Relaxed crystal structures

RhSbSe3 (Pnma), relaxed in r2SCAN+rVV10:
{"group": "Pnma", "cell": {"a": 9.073, "b": 3.817, "c": 13.001}, "sites": [["Rh", "4c", 0.1654, 0.25, 0.0469], ["Sb", "4c", 0.006, 0.25, 0.6672], ["Se", "4c", 0.1721, 0.25, 0.4905], ["Se", "4c", 0.2989, 0.25, 0.2124], ["Se", "4c", 0.4944, 0.25, 0.6028]]}

RhSbSe2S (Pnma), relaxed in r2SCAN+rVV10:
{"group": "Pnma", "cell": {"a": 8.944, "b": 3.772, "c": 12.954}, "sites": [["Rh", "4c", 0.1675, 0.25, 0.0486], ["Sb", "4c", 0.0104, 0.25, 0.6706], ["Se", "4c", 0.1696, 0.25, 0.4901], ["S", "4c", 0.3026, 0.25, 0.2049], ["Se", "4c", 0.4977, 0.25, 0.6034]]}

RhSbSe2S (Pnma), relaxed in r2SCAN:
{"group": "Pnma", "cell": {"a": 9.087, "b": 3.782, "c": 13.047}, "sites": [["Rh", "4c", 0.1657, 0.25, 0.0483], ["Sb", "4c", 0.017, 0.25, 0.6692], ["Se", "4c", 0.1728, 0.25, 0.4901], ["S", "4c", 0.3003, 0.25, 0.2033], ["Se", "4c", 0.4975, 0.25, 0.6028]]}

CoSbSe2S (Pnma), relaxed in r2SCAN+rVV10:
{"group": "Pnma", "cell": {"a": 8.722, "b": 3.649, "c": 12.923}, "sites": [["Co", "4c", 0.1616, 0.25, 0.0477], ["Sb", "4c", 0.0183, 0.25, 0.6684], ["Se", "4c", 0.1787, 0.25, 0.4884], ["S", "4c", 0.2858, 0.25, 0.2016], ["Se", "4c", 0.5005, 0.25, 0.5997]]}

KSbSe2S (P21), relaxed in r2SCAN+rVV10:
{"group": "P2_1", "cell": {"a": 5.824, "b": 6.856, "c": 8.039, "beta": 86.56}, "sites": [["K", "2a", 0.2262, 0.791, 0.3479], ["Sb", "2a", 0.7473, 0.1297, 0.1029], ["S", "2a", 0.7231, 0.9886, 0.3677], ["Se", "2a", 0.2108, 0.1568, 0.0391], ["Se", "2a", 0.2564, 0.9916, 0.7824]]}

IrSbSe2S (Pnma), relaxed in r2SCAN+rVV10:
{"group": "Pnma", "cell": {"a": 8.927, "b": 3.793, "c": 12.973}, "sites": [["Ir", "4c", 0.1698, 0.25, 0.0494], ["Sb", "4c", 0.006, 0.25, 0.6741], ["Se", "4c", 0.1683, 0.25, 0.4926], ["S", "4c", 0.3044, 0.25, 0.204], ["Se", "4c", 0.4969, 0.25, 0.6022]]}

ScSbSe2S (Pnma), relaxed in r2SCAN+rVV10:
{"group": "Pnma", "cell": {"a": 9.769, "b": 3.859, "c": 13.388}, "sites": [["Sc", "4c", 0.1556, 0.25, 0.0397], ["Sb", "4c", 0.0462, 0.25, 0.6513], ["Se", "4c", 0.1667, 0.25, 0.4713], ["S", "4c", 0.2979, 0.25, 0.2046], ["Se", "4c", 0.4954, 0.25, 0.6199]]}

AlSbSe2S (Pnma), relaxed in r2SCAN+rVV10:
{"group": "Pnma", "cell": {"a": 9.19, "b": 3.756, "c": 13.46}, "sites": [["Al", "4c", 0.1491, 0.25, 0.047], ["Sb", "4c", 0.0381, 0.25, 0.6533], ["Se", "4c", 0.1748, 0.25, 0.4799], ["S", "4c", 0.2859, 0.25, 0.2004], ["Se", "4c", 0.5067, 0.25, 0.6123]]}

GaSbSe3 (Pnma), relaxed in r2SCAN+rVV10:
{"group": "Pnma", "cell": {"a": 9.791, "b": 3.989, "c": 13.42}, "sites": [["Ga", "4c", 0.0858, 0.25, 0.0767], ["Sb", "4c", 0.0344, 0.25, 0.6266], ["Se", "4c", 0.1457, 0.25, 0.4529], ["Se", "4c", 0.2694, 0.25, 0.1887], ["Se", "4c", 0.5622, 0.25, 0.6056]]}

AlSbTeSe2 (Pnma), relaxed in r2SCAN+rVV10:
{"group": "Pnma", "cell": {"a": 9.199, "b": 3.908, "c": 14.664}, "sites": [["Al", "4c", 0.1351, 0.25, 0.0467], ["Sb", "4c", 0.0217, 0.25, 0.6379], ["Se", "4c", 0.1753, 0.25, 0.4885], ["Te", "4c", 0.2841, 0.25, 0.2111], ["Se", "4c", 0.5166, 0.25, 0.6039]]}

GaAlSb2Se6 (Pmn21), relaxed in r2SCAN+D3:
{"group": "Pmn2_1", "cell": {"a": 3.897, "b": 9.514, "c": 13.992}, "sites": [["Al", "2a", 0, 0.8353, 0.0456], ["Sb", "2a", 0, 0.8476, 0.642], ["Se", "2a", 0, 0.9854, 0.4812], ["Se", "2a", 0, -0.0415, 0.2005], ["Se", "2a", 0, 0.3293, 0.5852], ["Ga", "2a", 0, 0.3887, 0.4192], ["Sb", "2a", 0, 0.2293, 0.8887], ["Se", "2a", 0, 0.3413, 0.0536], ["Se", "2a", 0, 0.5938, 0.3192], ["Se", "2a", 0, 0.75, 0.8701]]}

CoAlSb2Se6 (P21/m), relaxed in r2SCAN+rVV10:
{"group": "P2_1/m", "cell": {"a": 9.025, "b": 3.745, "c": 13.448, "beta": 90.63}, "sites": [["Al", "2e", 0.1496, 0.25, 0.0498], ["Se", "2e", 0.2899, 0.25, 0.2183], ["Se", "2e", 0.3278, 0.75, 0.9878], ["Se", "2e", 0.9886, 0.75, 0.1127], ["Sb", "2e", 0.4782, 0.75, 0.1602], ["Co", "2e", 0.3439, 0.75, 0.5418], ["Se", "2e", 0.2245, 0.75, 0.699], ["Se", "2e", 0.1832, 0.25, 0.4858], ["Se", "2e", 0.4959, 0.25, 0.5954], ["Sb", "2e", 0.0264, 0.25, 0.6537]]}

CoAlSb2Se6 (Pmn21), relaxed in r2SCAN+rVV10:
{"group": "Pmn2_1", "cell": {"a": 3.751, "b": 9.021, "c": 13.37}, "sites": [["Al", "2a", 0, 0.9011, 0.051], ["Sb", "2a", 0, 0.7678, 0.6555], ["Se", "2a", 0, 0.9194, 0.4843], ["Se", "2a", 0, 0.0437, 0.2169], ["Se", "2a", 0, 0.2628, 0.6097], ["Co", "2a", 0, 0.4081, 0.4579], ["Sb", "2a", 0, 0.279, 0.8365], ["Se", "2a", 0, 0.4338, 0.0105], ["Se", "2a", 0, 0.5211, 0.2985], ["Se", "2a", 0, 0.7419, 0.8998]]}

CoAlSb2Se6 (Pmc21), relaxed in r2SCAN+rVV10:
{"group": "Pmc2_1", "cell": {"a": 3.751, "b": 13.531, "c": 8.99}, "sites": [["Al", "2a", 0, 0.7951, 0.151], ["Se", "2a", 0, 0.9582, 0.2922], ["Se", "2b", 0.5, 0.7299, 0.3384], ["Se", "2b", 0.5, 0.8512, 0.9908], ["Sb", "2b", 0.5, 0.8996, 0.4818], ["Co", "2b", 0.5, 0.6988, 0.8486], ["Se", "2b", 0.5, 0.5418, 0.7269], ["Se", "2a", 0, 0.7539, 0.692], ["Se", "2a", 0, 0.642, 1.0007], ["Sb", "2a", 0, 0.5865, 0.5285]]}
